Relaxed structures: I4/mmm In(110) on Pm-3m SmRh(110)

3 cells of In(110) on 2 of SmRh(110), with [1-11] along [001]; the film is strained by +4.4% and −1.6% in the plane and −2.3% along its normal. The learned potential PET-MAD placed the film on the substrate, for up to three pairs of terminations. DFT then relaxed up to 6 Å on each side of the interface, with the rest of the substrate held and the rest of the film rigid, and the same atoms of each slab alone.

The interface (In15Rh10Sm10), relaxed in r2SCAN+rVV10:
35
Lattice="3.4682 0 0 0 9.8095 0 0 0 34.56" pbc="T T F"
Sm 0.002 0 6.83
Sm 0.002 4.905 6.83
Rh 1.737 2.445 7.067
Rh 1.737 7.35 7.067
Rh 1.734 4.902 9.144
Rh 1.734 9.807 9.144
Sm 0.004 2.451 9.23
Sm 0.004 7.356 9.23
Sm 0 0 11.575
Rh 1.734 2.452 11.575
Sm 0 4.905 11.575
Rh 1.734 7.357 11.575
Sm 3.466 7.358 13.892
Rh 1.732 4.897 14.05
Rh 1.732 0.009 14.051
Sm 3.466 2.453 14.101
Rh 1.73 7.356 16.118
Rh 1.73 2.45 16.538
Sm 3.463 5.022 16.486
Sm 3.465 9.693 16.486
In 1.728 7.357 18.746
In 1.731 0.97 18.991
In 1.726 3.929 18.987
In 3.456 5.748 20.997
In 3.464 8.943 21
In 3.459 2.44 21.224
In 1.721 0.79 23.4
In 1.721 4.06 23.4
In 1.721 7.329 23.4
In 3.457 2.419 25.682
In 3.457 5.689 25.682
In 3.457 8.959 25.682
In 1.723 0.788 27.964
In 1.723 4.058 27.964
In 1.723 7.328 27.964

The strained slab of I4/mmm In(110) alone (In15), relaxed in r2SCAN+rVV10:
15
Lattice="3.4682 0 0 0 9.8095 0 0 0 22.4" pbc="T T F"
In 1.718 0.8 6.432
In 1.715 4.067 6.431
In 1.714 7.338 6.427
In 3.45 2.43 8.845
In 3.445 5.702 8.841
In 3.45 8.968 8.841
In 1.711 0.793 11.214
In 1.711 4.063 11.214
In 1.711 7.333 11.214
In 3.447 2.423 13.496
In 3.447 5.693 13.496
In 3.447 8.963 13.496
In 1.713 0.792 15.778
In 1.713 4.062 15.778
In 1.713 7.332 15.778
